Relaxed structures: Fm-3m Ag(111) on P63mc CdSe(11-20)

15 cells of Ag(111) on 2 of CdSe(11-20), with [13-4] along [1-101]; the film is strained by +0.0% and −2.3% in the plane and +1.1% along its normal. The learned potential PET-MAD placed the film on the substrate, for up to three pairs of terminations. DFT then relaxed up to 6 Å on each side of the interface, with the rest of the substrate held and the rest of the film rigid, and the same atoms of each slab alone.

The interface (Ag75Cd44Se44), relaxed in r2SCAN+rVV10:
163
Lattice="7.0487 7.4971 0 -7.0487 7.4971 0 0 0 48" pbc="T T F"
Se 0.739 2.359 7.187
Se -2.785 5.131 7.187
Se 4.264 5.131 7.187
Se 0.739 9.856 7.187
Cd -0.38 4.565 7.882
Cd -3.907 10.423 7.884
Cd 3.142 10.423 7.884
Cd -0.38 12.062 7.882
Cd -0.022 1.241 9.429
Cd -3.549 6.252 9.428
Cd 3.5 6.252 9.428
Cd -0.022 8.738 9.429
Se 0.823 6.218 9.522
Se -2.7 8.772 9.523
Se 4.348 8.772 9.523
Se 0.823 13.715 9.522
Se 0.837 2.482 11.636
Se -2.688 5.013 11.637
Se 4.361 5.013 11.637
Se 0.837 9.98 11.636
Cd -0.031 4.984 11.704
Cd -3.556 10.008 11.703
Cd 3.493 10.008 11.703
Cd -0.031 12.481 11.704
Cd -0.002 1.25 13.823
Cd -3.526 6.248 13.823
Se 0.87 6.248 13.823
Cd 3.523 6.248 13.823
Se -2.654 8.747 13.823
Cd -0.002 8.747 13.823
Se 4.394 8.747 13.823
Se 0.87 13.745 13.823
Se 0.87 2.499 15.988
Se -2.654 4.998 15.988
Cd -0.002 4.998 15.988
Se 4.394 4.998 15.988
Cd -3.526 9.996 15.988
Se 0.87 9.996 15.988
Cd 3.523 9.996 15.988
Cd -0.002 12.495 15.988
Cd -0.002 1.25 18.152
Cd -3.526 6.248 18.152
Se 0.87 6.248 18.152
Cd 3.523 6.248 18.152
Se -2.654 8.747 18.152
Cd -0.002 8.747 18.152
Se 4.394 8.747 18.152
Se 0.87 13.745 18.152
Se 0.87 2.499 20.316
Se -2.654 4.998 20.316
Cd -0.002 4.998 20.316
Se 4.394 4.998 20.316
Cd -3.526 9.996 20.316
Se 0.87 9.996 20.316
Cd 3.523 9.996 20.316
Cd -0.002 12.495 20.316
Cd -0.002 1.25 22.48
Cd -3.526 6.248 22.48
Se 0.87 6.248 22.48
Cd 3.523 6.248 22.48
Se -2.654 8.747 22.48
Cd -0.002 8.747 22.48
Se 4.394 8.747 22.48
Se 0.87 13.745 22.48
Se 0.841 2.511 24.628
Se -2.661 5.013 24.637
Cd -0.023 5.001 24.634
Se 4.39 4.99 24.625
Cd -3.571 10.008 24.619
Se 0.891 9.996 24.617
Cd 3.537 10.018 24.637
Cd -0.016 12.471 24.629
Cd 3.484 6.281 26.738
Se -2.658 8.747 26.746
Cd -0.027 8.706 26.726
Se 0.881 13.782 26.737
Cd -0.029 1.269 26.8
Se 0.848 6.226 26.808
Cd -3.526 6.262 26.813
Se 4.371 8.767 26.81
Se 1.065 2.42 28.891
Se -2.658 4.906 28.894
Se 4.407 5.179 28.941
Se 0.64 10.039 28.898
Cd 0.1 4.955 28.993
Cd 3.353 9.84 28.984
Cd -3.189 9.971 29
Cd 0.129 12.784 29.023
Ag 3.038 6.396 31.148
Ag -1.209 8.903 31.146
Ag 0.212 1.378 31.24
Ag -2.61 6.414 31.212
Ag -5.443 6.381 31.285
Ag 5.857 6.401 31.33
Ag 1.641 8.875 31.274
Ag -1.188 3.892 31.404
Ag 1.607 3.946 31.361
Ag 0.225 6.423 31.366
Ag -4.001 8.854 31.411
Ag 4.446 8.876 31.374
Ag -2.615 11.35 31.432
Ag 0.224 11.399 31.445
Ag 3.044 11.408 31.387
Ag -1.211 7.277 33.642
Ag -1.192 2.256 33.694
Ag 1.621 2.267 33.687
Ag -2.602 4.783 33.706
Ag 0.209 4.768 33.736
Ag 3.022 4.781 33.693
Ag -4.023 7.234 33.68
Ag 4.438 7.244 33.679
Ag -6.836 7.297 33.665
Ag 1.641 7.275 33.659
Ag 0.204 9.727 33.673
Ag -2.597 9.759 33.723
Ag 3.023 9.77 33.706
Ag -1.2 12.26 33.733
Ag 1.626 12.257 33.729
Ag -2.609 3.147 36.056
Ag 0.21 3.147 36.056
Ag -4.019 5.646 36.056
Ag -1.199 5.647 36.056
Ag 1.62 5.647 36.056
Ag 4.44 5.646 36.056
Ag -5.429 8.146 36.056
Ag -2.609 8.146 36.056
Ag 0.21 8.146 36.056
Ag 3.03 8.146 36.056
Ag 5.849 8.146 36.056
Ag -4.019 10.645 36.056
Ag -1.199 10.645 36.056
Ag 1.62 10.645 36.056
Ag 0.21 13.144 36.056
Ag 0.211 1.486 38.43
Ag -1.199 3.985 38.43
Ag 1.621 3.985 38.43
Ag -5.428 6.484 38.43
Ag -2.609 6.484 38.43
Ag 0.211 6.484 38.43
Ag 3.03 6.484 38.43
Ag 5.85 6.484 38.43
Ag -4.018 8.983 38.43
Ag -1.199 8.983 38.43
Ag 1.62 8.983 38.43
Ag 4.44 8.983 38.43
Ag -2.609 11.482 38.43
Ag 0.211 11.482 38.43
Ag 3.03 11.482 38.43
Ag -1.2 2.329 40.817
Ag 1.62 2.329 40.817
Ag -2.61 4.828 40.817
Ag 0.21 4.828 40.817
Ag 3.029 4.828 40.817
Ag -6.839 7.327 40.817
Ag -4.019 7.327 40.817
Ag -1.2 7.327 40.817
Ag 1.62 7.327 40.817
Ag 4.439 7.327 40.817
Ag -2.61 9.826 40.817
Ag 0.21 9.826 40.817
Ag 3.029 9.826 40.817
Ag -1.2 12.325 40.817
Ag 1.62 12.325 40.817

The strained slab of Fm-3m Ag(111) alone (Ag75), relaxed in r2SCAN+rVV10:
75
Lattice="7.0487 7.4971 0 -7.0487 7.4971 0 0 0 23.04" pbc="T T F"
Ag 0.206 1.389 6.798
Ag -1.203 3.888 6.799
Ag 1.617 3.888 6.798
Ag -5.432 6.387 6.798
Ag -2.613 6.387 6.799
Ag 0.207 6.387 6.8
Ag 3.026 6.388 6.798
Ag 5.846 6.388 6.799
Ag -4.022 8.887 6.8
Ag -1.203 8.887 6.798
Ag 1.616 8.886 6.799
Ag 4.436 8.887 6.798
Ag -2.612 11.386 6.799
Ag 0.207 11.386 6.798
Ag 3.026 11.385 6.798
Ag -1.202 2.254 9.169
Ag 1.617 2.255 9.169
Ag -2.612 4.753 9.169
Ag 0.207 4.753 9.169
Ag 3.026 4.754 9.169
Ag -4.022 7.253 9.169
Ag -1.203 7.253 9.169
Ag 1.617 7.253 9.169
Ag 4.436 7.252 9.169
Ag -2.612 9.752 9.169
Ag 0.207 9.752 9.169
Ag 3.027 9.751 9.169
Ag -1.202 12.251 9.169
Ag 1.617 12.25 9.169
Ag 0.208 14.75 9.169
Ag -2.612 3.13 11.522
Ag 0.207 3.13 11.522
Ag -4.022 5.63 11.522
Ag -1.202 5.63 11.522
Ag 1.617 5.63 11.522
Ag 4.436 5.63 11.522
Ag -5.432 8.129 11.522
Ag -2.612 8.129 11.522
Ag 0.207 8.129 11.522
Ag 3.027 8.129 11.522
Ag 5.846 8.129 11.522
Ag -4.022 10.628 11.522
Ag -1.202 10.628 11.522
Ag 1.617 10.628 11.522
Ag 0.207 13.127 11.522
Ag 0.208 1.469 13.897
Ag -1.202 3.968 13.897
Ag 1.617 3.968 13.897
Ag -5.431 6.467 13.897
Ag -2.612 6.467 13.897
Ag 0.208 6.467 13.897
Ag 3.027 6.467 13.897
Ag 5.847 6.467 13.897
Ag -4.022 8.966 13.897
Ag -1.202 8.966 13.897
Ag 1.617 8.966 13.897
Ag 4.437 8.966 13.897
Ag -2.612 11.465 13.897
Ag 0.208 11.465 13.897
Ag 3.027 11.465 13.897
Ag -1.203 2.312 16.283
Ag 1.617 2.312 16.283
Ag -2.613 4.811 16.283
Ag 0.207 4.811 16.283
Ag 3.026 4.811 16.283
Ag -6.842 7.31 16.283
Ag -4.022 7.31 16.283
Ag -1.203 7.31 16.283
Ag 1.617 7.31 16.283
Ag 4.436 7.31 16.283
Ag -2.613 9.809 16.283
Ag 0.207 9.809 16.283
Ag 3.026 9.809 16.283
Ag -1.203 12.308 16.283
Ag 1.616 12.308 16.283
